Relaxed structures: P63/mmc Ti(0001) on Fd-3m Ti2C(111)

4 cells of Ti(0001) on 1 of Ti2C(111), with [1-210] along [10-1]; the film is strained by +3.9% and +3.9% in the plane and −2.6% along its normal. The learned potential PET-MAD placed the film on the substrate, for up to three pairs of terminations. DFT then relaxed up to 6 Å on each side of the interface, with the rest of the substrate held and the rest of the film rigid, and the same atoms of each slab alone.

The interface (12 C and 44 Ti atoms), relaxed in r2SCAN+rVV10:
56
Lattice="6.0895 0 0 -3.0448 5.2736 0 0 0 38.4" pbc="T T F"
Ti 1.581 0.913 7.39
Ti 4.503 0.916 7.391
Ti 3.043 3.446 7.391
Ti -0.007 3.515 7.426
C 1.517 2.638 8.549
C -0.001 5.273 8.549
C -1.523 2.637 8.551
Ti 3.041 1.761 9.729
Ti -0.001 1.838 9.761
Ti -1.458 4.359 9.763
Ti 1.454 4.357 9.76
C 0 3.516 11.021
Ti 0 0 12.334
Ti -1.45 2.679 12.275
Ti 1.45 2.679 12.275
Ti 0 5.19 12.275
C 0 1.758 13.488
C -1.522 4.395 13.488
C 1.522 4.395 13.488
Ti 0 3.516 14.643
Ti 1.45 0.837 14.702
Ti 4.639 0.837 14.702
Ti 3.045 3.599 14.702
C -3.043 5.272 15.969
Ti 0.003 1.67 17.237
Ti -1.593 4.434 17.238
Ti 1.6 4.434 17.236
Ti 3.047 1.755 17.3
C 1.527 0.876 18.444
C 4.569 0.876 18.444
C 3.048 3.511 18.444
Ti -3.041 5.27 19.6
Ti 3.048 0.085 19.667
Ti 1.6 2.591 19.666
Ti 4.494 2.59 19.667
C 3.046 1.755 20.946
Ti 1.542 0.886 22.134
Ti 4.552 0.887 22.134
Ti 3.048 3.493 22.135
Ti 0.002 3.513 22.171
Ti -1.514 2.636 24.391
Ti 1.52 2.636 24.391
Ti -3.041 5.269 24.38
Ti 0.002 5.264 24.392
Ti 1.536 0.864 26.624
Ti 4.581 0.864 26.624
Ti 0.014 3.501 26.624
Ti 3.058 3.501 26.624
Ti -1.507 2.623 28.919
Ti 1.538 2.623 28.919
Ti -3.029 5.259 28.919
Ti 0.015 5.259 28.919
Ti 1.528 0.855 31.031
Ti 4.573 0.855 31.031
Ti 0.006 3.491 31.031
Ti 3.051 3.491 31.031

The slab of Fd-3m Ti2C(111) alone (12 C and 24 Ti atoms), relaxed in r2SCAN+rVV10:
36
Lattice="6.0895 0 0 -3.0448 5.2736 0 0 0 26.88" pbc="T T F"
Ti 1.581 0.913 6.772
Ti 4.503 0.916 6.773
Ti 3.043 3.446 6.773
Ti -0.007 3.515 6.808
C -1.523 2.637 7.933
C 1.517 2.638 7.93
C -0.001 5.273 7.93
Ti -0.001 1.838 9.143
Ti 3.041 1.761 9.111
Ti -1.458 4.359 9.145
Ti 1.454 4.357 9.142
C 0 3.516 10.403
Ti 0 0 11.715
Ti -1.45 2.679 11.656
Ti 1.45 2.679 11.656
Ti 0 5.19 11.656
C 0 1.758 12.87
C -1.522 4.395 12.87
C 1.522 4.395 12.87
Ti 0 3.516 14.024
Ti 1.45 0.837 14.083
Ti 4.639 0.837 14.083
Ti 3.045 3.599 14.083
C -3.043 5.273 15.355
Ti 0.003 1.675 16.612
Ti 3.046 1.757 16.627
Ti -1.591 4.434 16.611
Ti 1.596 4.434 16.612
C 1.525 0.877 17.828
C 4.571 0.877 17.83
C 3.047 3.514 17.829
Ti -3.042 5.272 18.966
Ti 3.047 0.107 19.051
Ti 1.618 2.581 19.052
Ti 4.475 2.581 19.052
C 3.047 1.756 20.128

The strained slab of P63/mmc Ti(0001) alone (20 Ti atoms), relaxed in r2SCAN+rVV10:
20
Lattice="6.0895 0 0 -3.0448 5.2736 0 0 0 22.4" pbc="T T F"
Ti 1.532 0.866 6.82
Ti 4.579 0.864 6.818
Ti 0.011 3.495 6.821
Ti 3.049 3.495 6.823
Ti -1.508 2.617 8.909
Ti 1.536 2.616 8.912
Ti -3.029 5.253 8.908
Ti 0.017 5.253 8.906
Ti 1.54 0.858 11.199
Ti 4.584 0.858 11.199
Ti 0.017 3.494 11.199
Ti 3.062 3.494 11.199
Ti -1.503 2.616 13.494
Ti 1.541 2.616 13.494
Ti -3.026 5.253 13.494
Ti 0.019 5.253 13.494
Ti 1.532 0.848 15.606
Ti 4.577 0.848 15.606
Ti 0.009 3.485 15.606
Ti 3.054 3.485 15.606

The interface (12 C and 44 Ti atoms), relaxed in r2SCAN+rVV10:
56
Lattice="6.0895 0 0 -3.0448 5.2736 0 0 0 38.4" pbc="T T F"
C 0 3.521 6.89
Ti -1.421 2.699 7.968
Ti 1.416 2.699 7.969
Ti -0.003 5.16 7.969
Ti 6.083 0.003 8.081
C -0.002 1.763 9.199
C -1.523 4.394 9.198
C 1.517 4.396 9.201
Ti 1.456 0.844 10.4
Ti 4.628 0.845 10.404
Ti -0.003 3.519 10.387
Ti 3.042 3.595 10.4
C 0 0 11.656
Ti 0 1.675 12.913
Ti -1.595 4.436 12.913
Ti 1.595 4.436 12.913
Ti 3.045 1.758 12.972
C 1.522 0.879 14.126
C 4.567 0.879 14.126
C 3.045 3.516 14.126
Ti 0 0 15.281
Ti 3.045 0.083 15.34
Ti 1.595 2.595 15.34
Ti 4.495 2.595 15.34
C 3.045 1.758 16.612
Ti 1.598 0.92 17.881
Ti 4.495 0.92 17.881
Ti 3.047 3.429 17.881
Ti 0.003 3.514 17.948
C -1.511 2.64 19.077
C 1.516 2.64 19.078
C 0.003 5.261 19.077
Ti 0.002 1.808 20.322
Ti 3.047 1.756 20.261
Ti -1.474 4.366 20.321
Ti 1.479 4.367 20.322
Ti 1.523 0.878 22.656
Ti 4.568 0.877 22.655
Ti 0 3.515 22.654
Ti 3.046 3.515 22.656
Ti 0.006 1.75 24.888
Ti 3.05 1.754 24.88
Ti -1.521 4.393 24.888
Ti 1.532 4.393 24.888
Ti 1.53 0.874 27.116
Ti 4.574 0.874 27.116
Ti 0.007 3.511 27.116
Ti 3.052 3.511 27.116
Ti 0.009 1.752 29.412
Ti 3.053 1.752 29.412
Ti -1.514 4.388 29.412
Ti 1.531 4.388 29.412
Ti 1.517 0.876 31.523
Ti 4.562 0.876 31.523
Ti -0.005 3.513 31.523
Ti 3.04 3.513 31.523

The slab of Fd-3m Ti2C(111) alone (12 C and 24 Ti atoms), relaxed in r2SCAN+rVV10:
36
Lattice="6.0895 0 0 -3.0448 5.2736 0 0 0 26.88" pbc="T T F"
C 0 3.521 6.773
Ti -1.421 2.699 7.85
Ti 1.416 2.699 7.852
Ti -0.003 5.16 7.852
Ti 6.083 0.003 7.964
C -0.002 1.763 9.082
C -1.523 4.394 9.081
C 1.517 4.396 9.084
Ti 1.456 0.844 10.283
Ti 4.628 0.845 10.286
Ti -0.003 3.519 10.27
Ti 3.042 3.595 10.283
C 0 0 11.538
Ti 0 1.675 12.796
Ti -1.595 4.436 12.796
Ti 1.595 4.436 12.796
Ti 3.045 1.758 12.854
C 1.522 0.879 14.009
C 4.567 0.879 14.009
C 3.045 3.516 14.009
Ti 0 0 15.164
Ti 3.045 0.083 15.223
Ti 1.595 2.595 15.223
Ti 4.495 2.595 15.223
C 3.046 1.757 16.488
Ti 1.598 0.919 17.76
Ti 4.497 0.919 17.76
Ti 3.047 3.43 17.76
Ti 0.002 3.515 17.809
C -1.518 2.636 18.975
C 1.522 2.637 18.978
C 0.002 5.27 18.975
Ti 3.05 1.755 20.1
Ti 0 1.865 20.166
Ti -1.427 4.339 20.163
Ti 1.43 4.34 20.166
